Relaxed structures from a DFT study of Ta(CH3O)3(NH2) adsorbed on N-terminated ε-TaN(10-11)

They can include metastable forms and reference structures, such as a clean host or a free molecule. Learned potentials proposed many of the starting structures, and made any amorphous part.

A slab (C3H11N49O3Ta49), relaxed in rev-vdW-DF2 with the first 56 atoms held:
115
Lattice="10.7408 0 0 0 10.4199 0 0 0 27.5" pbc="T T F"
N 3.712 1.023 6
N 9.083 3.628 6
N 3.712 6.233 6
N 9.083 8.838 6
Ta 5.541 0 6.553
Ta 0.17 2.605 6.553
Ta 5.541 5.21 6.553
Ta 0.17 7.815 6.553
Ta 2.224 0 6.961
N 7.594 0.559 6.961
Ta 7.594 2.605 6.961
N 2.224 3.164 6.961
Ta 2.224 5.21 6.961
N 7.594 5.769 6.961
Ta 7.594 7.815 6.961
N 2.224 8.374 6.961
Ta 9.648 0 7.369
Ta 4.277 2.605 7.369
Ta 9.648 5.21 7.369
Ta 4.277 7.815 7.369
N 0.735 1.023 7.922
N 6.106 3.628 7.922
N 0.735 6.233 7.922
N 6.106 8.838 7.922
N 5.292 1.023 8.447
N 10.662 3.628 8.447
N 5.292 6.233 8.447
N 10.662 8.838 8.447
Ta 7.12 0 9
Ta 1.75 2.605 9
Ta 7.12 5.21 9
Ta 1.75 7.815 9
Ta 3.803 0 9.408
N 9.174 0.559 9.408
Ta 9.174 2.605 9.408
N 3.803 3.164 9.408
Ta 3.803 5.21 9.408
N 9.174 5.769 9.408
Ta 9.174 7.815 9.408
N 3.803 8.374 9.408
Ta 0.486 0 9.816
Ta 5.857 2.605 9.816
Ta 0.486 5.21 9.816
Ta 5.857 7.815 9.816
N 2.315 1.023 10.369
N 7.685 3.628 10.369
N 2.315 6.233 10.369
N 7.685 8.838 10.369
N 6.872 1.023 10.894
N 1.501 3.628 10.894
N 6.872 6.233 10.894
N 1.501 8.838 10.894
Ta 8.7 0 11.447
Ta 3.33 2.605 11.447
Ta 8.7 5.21 11.447
Ta 3.33 7.815 11.447
Ta 0.017 7.805 11.837
N 5.381 8.386 11.82
N 0.021 0.55 11.861
Ta 0.023 2.592 11.85
N 5.385 3.161 11.864
Ta 5.388 5.203 11.862
N 0.009 5.767 11.855
Ta 5.387 10.417 11.855
Ta 2.08 0.005 12.284
Ta 7.444 2.609 12.26
Ta 2.069 5.207 12.267
Ta 7.432 7.805 12.257
N 3.899 1.022 12.817
N 9.278 3.626 12.785
N 3.898 6.232 12.807
N 9.277 8.83 12.788
N 8.429 1.009 13.324
N 8.399 6.194 13.341
N 3.051 3.599 13.354
N 3.015 8.807 13.355
Ta 10.362 0.007 13.944
Ta 4.993 2.602 13.936
Ta 10.328 5.227 13.925
Ta 4.947 7.819 13.872
Ta 6.908 10.399 14.246
N 1.649 0.598 14.329
Ta 1.487 2.603 14.273
N 7.006 3.229 14.31
Ta 6.83 5.237 14.298
N 1.604 5.763 14.29
N 6.995 8.386 14.294
Ta 1.538 7.769 14.398
Ta 9.091 2.641 14.592
Ta 9.08 7.85 14.592
Ta 3.672 5.201 14.659
Ta 3.755 10.374 14.702
N 5.439 0.962 15.13
N 10.735 3.582 15.167
N 10.675 8.811 15.165
N 5.362 6.294 15.287
Ta 4.08 7.582 16.502
O 2.015 7.774 16.479
O 3.695 9.716 16.685
N 3.373 5.542 16.801
H 7.342 7.087 17.089
H 2.424 5.415 17.161
H 4.009 4.919 17.309
H 1.103 9.37 17.465
H 4.961 0.652 17.625
C 1.293 8.296 17.601
H 0.332 7.769 17.682
C 4.026 0.106 17.826
O 5.502 7.774 17.754
C 6.901 7.689 17.91
H 7.343 8.7 17.896
H 3.212 0.826 17.999
H 1.878 8.128 18.522
H 4.149 9.886 18.712
H 7.139 7.206 18.871

A slab (C3H11N49O3Ta49), relaxed in rev-vdW-DF2 with the first 56 atoms held:
115
Lattice="10.7408 0 0 0 10.4199 0 0 0 27.5" pbc="T T F"
N 3.712 1.023 6
N 9.083 3.628 6
N 3.712 6.233 6
N 9.083 8.838 6
Ta 5.541 0 6.553
Ta 0.17 2.605 6.553
Ta 5.541 5.21 6.553
Ta 0.17 7.815 6.553
Ta 2.224 0 6.961
N 7.594 0.559 6.961
Ta 7.594 2.605 6.961
N 2.224 3.164 6.961
Ta 2.224 5.21 6.961
N 7.594 5.769 6.961
Ta 7.594 7.815 6.961
N 2.224 8.374 6.961
Ta 9.648 0 7.369
Ta 4.277 2.605 7.369
Ta 9.648 5.21 7.369
Ta 4.277 7.815 7.369
N 0.735 1.023 7.922
N 6.106 3.628 7.922
N 0.735 6.233 7.922
N 6.106 8.838 7.922
N 5.292 1.023 8.447
N 10.662 3.628 8.447
N 5.292 6.233 8.447
N 10.662 8.838 8.447
Ta 7.12 0 9
Ta 1.75 2.605 9
Ta 7.12 5.21 9
Ta 1.75 7.815 9
Ta 3.803 0 9.408
N 9.174 0.559 9.408
Ta 9.174 2.605 9.408
N 3.803 3.164 9.408
Ta 3.803 5.21 9.408
N 9.174 5.769 9.408
Ta 9.174 7.815 9.408
N 3.803 8.374 9.408
Ta 0.486 0 9.816
Ta 5.857 2.605 9.816
Ta 0.486 5.21 9.816
Ta 5.857 7.815 9.816
N 2.315 1.023 10.369
N 7.685 3.628 10.369
N 2.315 6.233 10.369
N 7.685 8.838 10.369
N 6.872 1.023 10.894
N 1.501 3.628 10.894
N 6.872 6.233 10.894
N 1.501 8.838 10.894
Ta 8.7 0 11.447
Ta 3.33 2.605 11.447
Ta 8.7 5.21 11.447
Ta 3.33 7.815 11.447
Ta 0.016 2.596 11.836
N 5.381 3.174 11.822
Ta 0.021 7.803 11.849
N 0.009 0.559 11.856
Ta 5.387 5.207 11.855
N 0.019 5.761 11.86
N 5.385 8.371 11.863
Ta 5.389 10.413 11.862
Ta 7.433 2.596 12.258
Ta 2.079 5.217 12.282
Ta 7.443 7.819 12.261
Ta 2.066 10.417 12.27
N 3.896 1.016 12.807
N 9.276 3.622 12.789
N 3.899 6.233 12.817
N 9.276 8.837 12.785
N 8.398 0.987 13.343
N 3.016 3.594 13.349
N 8.429 6.22 13.326
N 3.052 8.808 13.352
Ta 10.323 0.019 13.925
Ta 4.946 2.614 13.874
Ta 10.364 5.22 13.943
Ta 4.995 7.809 13.936
Ta 6.904 5.192 14.247
Ta 6.83 0.028 14.298
N 1.603 0.552 14.3
N 6.996 3.181 14.295
N 1.649 5.809 14.325
Ta 1.487 7.815 14.269
N 7.005 8.438 14.313
Ta 1.543 2.561 14.388
Ta 9.083 2.645 14.595
Ta 9.091 7.853 14.592
Ta 3.759 5.151 14.692
Ta 3.679 10.414 14.658
N 5.432 6.166 15.137
N 10.678 3.608 15.17
N 10.736 8.796 15.169
N 5.361 1.098 15.267
Ta 4.02 2.314 16.526
O 3.581 4.425 16.624
O 3.433 0.309 16.729
N 1.904 2.473 16.654
H 1.307 1.682 16.918
H 1.447 3.318 17.003
H 7.287 1.955 17.188
H 1.503 10.047 17.186
C 2.511 10.115 17.631
O 5.404 2.558 17.807
C 3.407 5.172 17.837
H 4.033 6.077 17.784
H 2.865 9.093 17.834
H 2.349 5.463 17.948
C 6.804 2.549 17.989
H 7.194 3.58 17.961
H 2.476 0.268 18.572
H 3.72 4.562 18.697
H 7.047 2.097 18.963

A slab (C3H11N49O3Ta49), relaxed in rev-vdW-DF2 with the first 56 atoms held:
115
Lattice="10.7408 0 0 0 10.4199 0 0 0 27.5" pbc="T T F"
N 3.712 1.023 6
N 9.083 3.628 6
N 3.712 6.233 6
N 9.083 8.838 6
Ta 5.541 0 6.553
Ta 0.17 2.605 6.553
Ta 5.541 5.21 6.553
Ta 0.17 7.815 6.553
Ta 2.224 0 6.961
N 7.594 0.559 6.961
Ta 7.594 2.605 6.961
N 2.224 3.164 6.961
Ta 2.224 5.21 6.961
N 7.594 5.769 6.961
Ta 7.594 7.815 6.961
N 2.224 8.374 6.961
Ta 9.648 0 7.369
Ta 4.277 2.605 7.369
Ta 9.648 5.21 7.369
Ta 4.277 7.815 7.369
N 0.735 1.023 7.922
N 6.106 3.628 7.922
N 0.735 6.233 7.922
N 6.106 8.838 7.922
N 5.292 1.023 8.447
N 10.662 3.628 8.447
N 5.292 6.233 8.447
N 10.662 8.838 8.447
Ta 7.12 0 9
Ta 1.75 2.605 9
Ta 7.12 5.21 9
Ta 1.75 7.815 9
Ta 3.803 0 9.408
N 9.174 0.559 9.408
Ta 9.174 2.605 9.408
N 3.803 3.164 9.408
Ta 3.803 5.21 9.408
N 9.174 5.769 9.408
Ta 9.174 7.815 9.408
N 3.803 8.374 9.408
Ta 0.486 0 9.816
Ta 5.857 2.605 9.816
Ta 0.486 5.21 9.816
Ta 5.857 7.815 9.816
N 2.315 1.023 10.369
N 7.685 3.628 10.369
N 2.315 6.233 10.369
N 7.685 8.838 10.369
N 6.872 1.023 10.894
N 1.501 3.628 10.894
N 6.872 6.233 10.894
N 1.501 8.838 10.894
Ta 8.7 0 11.447
Ta 3.33 2.605 11.447
Ta 8.7 5.21 11.447
Ta 3.33 7.815 11.447
Ta 0.02 2.595 11.841
N 5.381 3.173 11.825
Ta 0.022 7.803 11.85
N 0.009 0.557 11.856
Ta 5.388 5.205 11.854
N 0.02 5.761 11.861
N 5.387 8.373 11.863
Ta 5.388 10.415 11.863
Ta 7.431 2.595 12.259
Ta 2.08 5.216 12.283
Ta 7.444 7.82 12.261
Ta 2.067 10.417 12.266
N 3.895 1.024 12.806
N 9.277 3.621 12.79
N 3.9 6.235 12.814
N 9.276 8.837 12.785
N 8.398 0.985 13.344
N 8.429 6.219 13.326
N 3.05 8.804 13.348
N 3.012 3.594 13.354
Ta 10.328 0.017 13.924
Ta 4.943 2.615 13.881
Ta 10.365 5.219 13.944
Ta 4.998 7.814 13.934
Ta 6.906 5.189 14.247
Ta 6.824 0.036 14.303
N 1.605 0.544 14.291
N 6.994 3.175 14.298
N 1.646 5.814 14.324
Ta 1.482 7.815 14.27
N 7.008 8.447 14.309
Ta 1.538 2.557 14.404
Ta 9.08 2.643 14.592
Ta 9.09 7.853 14.592
Ta 3.677 10.397 14.646
Ta 3.768 5.157 14.684
N 5.438 6.171 15.132
N 10.681 3.603 15.172
N 10.732 8.795 15.171
N 5.348 1.097 15.291
Ta 3.99 2.324 16.517
O 1.915 2.376 16.532
O 3.48 4.424 16.592
N 3.425 0.249 16.806
H 2.515 0.019 17.211
H 7.251 1.946 17.201
H 4.137 10.078 17.247
H 0.501 1.065 17.321
H 1.612 4.964 17.341
C 0.977 2.035 17.55
H 0.193 2.807 17.585
C 2.672 4.987 17.637
O 5.366 2.558 17.802
H 2.991 6.026 17.805
C 6.765 2.55 17.993
H 7.152 3.581 17.952
H 1.485 1.981 18.527
H 2.815 4.417 18.569
H 7.001 2.112 18.976

A slab (C3H11N49O3Ta49), relaxed in rev-vdW-DF2 with the first 56 atoms held:
115
Lattice="10.7408 0 0 0 10.4199 0 0 0 27.5" pbc="T T F"
N 3.712 1.023 6
N 9.083 3.628 6
N 3.712 6.233 6
N 9.083 8.838 6
Ta 5.541 0 6.553
Ta 0.17 2.605 6.553
Ta 5.541 5.21 6.553
Ta 0.17 7.815 6.553
Ta 2.224 0 6.961
N 7.594 0.559 6.961
Ta 7.594 2.605 6.961
N 2.224 3.164 6.961
Ta 2.224 5.21 6.961
N 7.594 5.769 6.961
Ta 7.594 7.815 6.961
N 2.224 8.374 6.961
Ta 9.648 0 7.369
Ta 4.277 2.605 7.369
Ta 9.648 5.21 7.369
Ta 4.277 7.815 7.369
N 0.735 1.023 7.922
N 6.106 3.628 7.922
N 0.735 6.233 7.922
N 6.106 8.838 7.922
N 5.292 1.023 8.447
N 10.662 3.628 8.447
N 5.292 6.233 8.447
N 10.662 8.838 8.447
Ta 7.12 0 9
Ta 1.75 2.605 9
Ta 7.12 5.21 9
Ta 1.75 7.815 9
Ta 3.803 0 9.408
N 9.174 0.559 9.408
Ta 9.174 2.605 9.408
N 3.803 3.164 9.408
Ta 3.803 5.21 9.408
N 9.174 5.769 9.408
Ta 9.174 7.815 9.408
N 3.803 8.374 9.408
Ta 0.486 0 9.816
Ta 5.857 2.605 9.816
Ta 0.486 5.21 9.816
Ta 5.857 7.815 9.816
N 2.315 1.023 10.369
N 7.685 3.628 10.369
N 2.315 6.233 10.369
N 7.685 8.838 10.369
N 6.872 1.023 10.894
N 1.501 3.628 10.894
N 6.872 6.233 10.894
N 1.501 8.838 10.894
Ta 8.7 0 11.447
Ta 3.33 2.605 11.447
Ta 8.7 5.21 11.447
Ta 3.33 7.815 11.447
Ta 5.397 5.182 11.85
N 5.38 8.355 11.843
N 0.013 0.572 11.859
Ta 0.021 2.605 11.857
N 5.381 3.144 11.863
N 0.016 5.768 11.854
Ta 0.026 7.81 11.859
Ta 5.386 10.401 11.851
Ta 7.43 2.608 12.266
Ta 2.072 5.205 12.269
Ta 7.438 7.807 12.258
Ta 2.067 10.416 12.282
N 3.898 1.009 12.804
N 9.268 3.632 12.79
N 3.914 6.214 12.787
N 9.277 8.848 12.791
N 3.028 3.596 13.335
N 8.427 6.229 13.329
N 3.061 8.793 13.338
N 8.4 1.009 13.383
Ta 10.277 0.027 13.891
Ta 4.969 2.581 13.938
Ta 10.331 5.227 13.931
Ta 4.99 7.79 13.911
Ta 6.846 10.365 14.239
N 1.6 0.585 14.31
N 6.982 3.193 14.323
Ta 6.894 5.21 14.275
N 1.652 5.793 14.327
Ta 1.529 7.799 14.293
N 7.008 8.351 14.332
Ta 1.555 2.655 14.397
Ta 9.034 2.699 14.614
Ta 3.731 5.226 14.599
Ta 9.096 7.866 14.587
Ta 3.732 10.331 14.679
N 5.413 0.944 15.145
N 10.718 3.643 15.161
N 5.386 6.163 15.165
N 0.027 8.846 15.286
N 9.842 0.973 15.991
Ta 1.178 10.253 16.294
H 9.088 0.452 16.449
O 1.587 1.889 16.527
H 10.182 1.709 16.624
O 3.231 10.214 16.695
H 0.561 3.404 17.531
H 4.004 1.531 17.57
C 1.422 2.727 17.668
C 3.868 0.463 17.795
H 2.326 3.349 17.793
H 4.853 -0.001 17.943
H 10.232 7.844 17.988
O 0.777 9.458 17.981
H 1.282 2.115 18.576
H 3.253 0.331 18.698
C 0.012 8.518 18.693
H 0.664 7.914 19.344
H 10.005 9.031 19.321

A slab (C3H11N49O3Ta49), relaxed in rev-vdW-DF2 with the first 56 atoms held:
115
Lattice="10.7408 0 0 0 10.4199 0 0 0 27.5" pbc="T T F"
N 3.712 1.023 6
N 9.083 3.628 6
N 3.712 6.233 6
N 9.083 8.838 6
Ta 5.541 0 6.553
Ta 0.17 2.605 6.553
Ta 5.541 5.21 6.553
Ta 0.17 7.815 6.553
Ta 2.224 0 6.961
N 7.594 0.559 6.961
Ta 7.594 2.605 6.961
N 2.224 3.164 6.961
Ta 2.224 5.21 6.961
N 7.594 5.769 6.961
Ta 7.594 7.815 6.961
N 2.224 8.374 6.961
Ta 9.648 0 7.369
Ta 4.277 2.605 7.369
Ta 9.648 5.21 7.369
Ta 4.277 7.815 7.369
N 0.735 1.023 7.922
N 6.106 3.628 7.922
N 0.735 6.233 7.922
N 6.106 8.838 7.922
N 5.292 1.023 8.447
N 10.662 3.628 8.447
N 5.292 6.233 8.447
N 10.662 8.838 8.447
Ta 7.12 0 9
Ta 1.75 2.605 9
Ta 7.12 5.21 9
Ta 1.75 7.815 9
Ta 3.803 0 9.408
N 9.174 0.559 9.408
Ta 9.174 2.605 9.408
N 3.803 3.164 9.408
Ta 3.803 5.21 9.408
N 9.174 5.769 9.408
Ta 9.174 7.815 9.408
N 3.803 8.374 9.408
Ta 0.486 0 9.816
Ta 5.857 2.605 9.816
Ta 0.486 5.21 9.816
Ta 5.857 7.815 9.816
N 2.315 1.023 10.369
N 7.685 3.628 10.369
N 2.315 6.233 10.369
N 7.685 8.838 10.369
N 6.872 1.023 10.894
N 1.501 3.628 10.894
N 6.872 6.233 10.894
N 1.501 8.838 10.894
Ta 8.7 0 11.447
Ta 3.33 2.605 11.447
Ta 8.7 5.21 11.447
Ta 3.33 7.815 11.447
Ta 0.023 2.592 11.849
Ta 0.015 7.807 11.835
N 5.381 8.386 11.818
N 0.021 0.55 11.861
N 5.385 3.162 11.862
Ta 5.389 5.203 11.86
N 0.01 5.768 11.854
Ta 5.387 10.418 11.856
Ta 2.08 0.005 12.287
Ta 7.443 2.609 12.261
Ta 2.071 5.208 12.269
Ta 7.432 7.805 12.254
N 3.899 1.022 12.817
N 9.278 3.626 12.785
N 3.9 6.226 12.812
N 9.272 8.832 12.786
N 8.428 1.009 13.324
N 8.402 6.194 13.34
N 3.054 3.603 13.358
N 3.019 8.806 13.366
Ta 10.358 0.01 13.94
Ta 4.994 2.6 13.934
Ta 10.329 5.227 13.923
Ta 4.959 7.821 13.873
Ta 6.908 10.398 14.246
N 1.649 0.597 14.333
Ta 1.49 2.604 14.273
N 7.006 3.226 14.314
Ta 6.834 5.236 14.296
N 1.605 5.772 14.292
N 6.994 8.385 14.288
Ta 1.516 7.776 14.383
Ta 9.092 2.641 14.593
Ta 9.076 7.845 14.591
Ta 3.672 5.21 14.674
Ta 3.756 10.383 14.707
N 5.439 0.963 15.128
N 10.736 3.584 15.165
N 10.662 8.816 15.161
N 5.367 6.288 15.266
O 2.031 7.858 16.445
Ta 4.088 7.583 16.492
O 3.392 5.586 16.715
O 3.745 9.712 16.71
H 1.33 5.444 17.069
H 6.616 7.305 17.308
H 1.149 9.523 17.348
C 2.291 5.166 17.528
C 1.338 8.46 17.548
H 2.334 4.071 17.624
N 5.732 7.734 17.601
H 5.294 0.291 17.685
H 0.38 7.939 17.683
C 4.216 0.102 17.798
H 3.683 1.065 17.785
H 2.381 5.629 18.525
H 5.855 8.22 18.491
H 1.941 8.349 18.466
H 4.012 10.014 18.754
